Relaxed surfaces of MgZn3Te4 (I-42m)

Miller indices refer to the conventional cell with roughly a = 6.3 Å, c = 12.5 Å. A slab's termination, or an adsorbate's site, needn't be the most stable one. Unless it was free, the lattice is the bulk crystal's, which may come from another functional.

A (110) slab (3 Mg, 12 Te and 9 Zn atoms), relaxed in r2SCAN with the first 8 atoms held:
24
Lattice="7.5891 0 0 -2.5074 7.1629 0 0 0 25.3774" pbc="T T F"
Mg 0 0 11.551
Te 2.616 0.934 11.551
Zn 2.541 3.581 11.551
Te 5.064 4.386 11.551
Zn 3.795 0 13.747
Zn -1.254 3.581 13.747
Te 1.242 4.503 13.667
Te 6.29 0.922 13.826
Te 2.638 0.712 7.003
Te 5.281 4.438 7.003
Mg 2.889 3.334 7.675
Zn -2.142 6.904 7.708
Zn 3.75 0.029 9.288
Te 6.275 0.932 9.279
Zn 6.293 3.614 9.288
Te 1.211 4.525 9.463
Te 2.488 0.843 15.899
Te 5.108 4.536 15.899
Zn 7.54 0.035 16.026
Mg 2.479 3.625 16.043
Zn -0.897 3.352 17.578
Zn 1.622 6.902 17.578
Te 6.384 0.855 18.248
Te 1.287 4.471 18.407

A (102) slab (5 Mg, 20 Te and 15 Zn atoms), relaxed in r2SCAN:
40
Lattice="6.2101 0 0 0 17.5359 0 0 0 23.2317" pbc="T T F"
Te 1.433 6.595 6.976
Te 1.679 2.31 7.059
Te 1.588 10.924 7.134
Te 1.611 15.217 7.061
Mg 0.358 0.013 7.717
Zn 0.346 4.398 7.786
Zn 0.335 8.774 7.802
Zn 0.344 13.09 7.799
Mg 2.951 6.574 9.304
Zn 2.952 15.33 9.321
Zn 2.952 2.181 9.361
Zn 2.974 10.947 9.375
Te 4.487 13.144 9.366
Te 4.574 4.309 9.455
Te 4.585 8.827 9.478
Te 4.471 17.519 9.467
Te 1.413 2.185 11.561
Zn 6.101 4.37 11.616
Te 1.522 10.872 11.641
Mg 6.103 13.137 11.616
Te 1.522 15.403 11.591
Zn 6.099 17.524 11.575
Te 1.413 6.554 11.671
Zn 6.099 8.751 11.657
Te 4.574 4.43 13.777
Te 4.471 8.756 13.765
Te 4.585 17.448 13.754
Mg 2.951 2.165 13.928
Zn 2.952 6.558 13.871
Zn 2.952 10.945 13.911
Te 4.487 13.131 13.866
Zn 2.974 15.328 13.856
Zn 0.346 4.341 15.446
Zn 0.344 13.185 15.432
Zn 0.335 17.501 15.429
Mg 0.358 8.726 15.515
Te 1.588 15.351 16.097
Te 1.679 6.43 16.173
Te 1.611 11.058 16.171
Te 1.433 2.144 16.256

A (001) slab (3 Mg, 12 Te and 9 Zn atoms), relaxed in r2SCAN:
24
Lattice="6.2101 0 0 0 6.2101 0 0 0 32.8889" pbc="T T F"
Zn 0 3.105 8.516
Te 1.79 1.444 8.589
Te 4.42 4.766 8.589
Mg 0 0 10.225
Zn 3.105 3.105 10.248
Te 4.618 1.616 11.845
Te 1.592 4.594 11.845
Zn 3.105 0 13.333
Zn 0 3.105 13.362
Te 1.501 1.493 14.851
Te 4.709 4.717 14.851
Zn 0 0 16.444
Mg 3.105 3.105 16.444
Te 4.709 1.493 18.038
Te 1.501 4.717 18.038
Zn 0 3.105 19.526
Zn 3.105 0 19.556
Te 1.592 1.616 21.044
Te 4.618 4.594 21.044
Zn 3.105 3.105 22.641
Mg 0 0 22.664
Te 4.42 1.444 24.3
Te 1.79 4.766 24.3
Zn 0 3.105 24.372

A (103) slab (6 Mg, 24 Te and 18 Zn atoms), relaxed in r2SCAN with the first 18 atoms held:
48
Lattice="11.6071 0 0 3.3225 11.9675 0 0 0 24.6306" pbc="T T F"
Mg 6.623 1.384 10.597
Mg 8.285 7.367 10.597
Te 9.995 5.223 11.033
Te 11.656 11.207 11.033
Zn 10.766 0.234 11.456
Zn 12.427 6.217 11.456
Te 2.511 4.195 11.817
Te 4.173 10.179 11.817
Zn 4.962 5.067 12.315
Zn 6.623 11.051 12.315
Te 6.612 3.056 12.814
Te 8.273 9.04 12.814
Zn 9.104 3.917 13.175
Zn 10.766 9.901 13.175
Te 10.676 1.812 13.597
Te 12.337 7.795 13.597
Mg 1.639 2.767 14.034
Mg 3.301 8.751 14.034
Te 3.163 3.37 7.372
Te 5.127 9.931 7.51
Mg 2.216 0.665 8.03
Te 7.359 2.627 8.189
Te 9.273 8.535 8.28
Zn 5.348 4.218 8.564
Zn 7.404 10.193 8.674
Te 13.308 7.428 9.225
Te 11.413 1.61 9.268
Zn 9.487 3.386 9.317
Zn 11.472 9.172 9.434
Zn 1.932 3.14 9.583
Zn 4.03 8.62 9.623
Te 5.653 6.381 10.073
Te 4.065 0.394 10.202
Te 4.976 6.565 14.448
Te 3.31 0.499 14.56
Zn 7.465 7.333 15.024
Zn 6.202 1.952 15.159
Zn 11.54 5.916 15.214
Te 10.874 11.593 15.295
Zn 13.459 11.928 15.261
Te 9.064 5.311 15.413
Mg 8.452 10.456 15.419
Zn 4.124 4.666 16.107
Zn 5.55 10.584 16.113
Te 1.565 4.297 16.333
Te 3.086 10.135 16.496
Te 7.208 8.894 17.168
Te 5.646 3.072 17.308
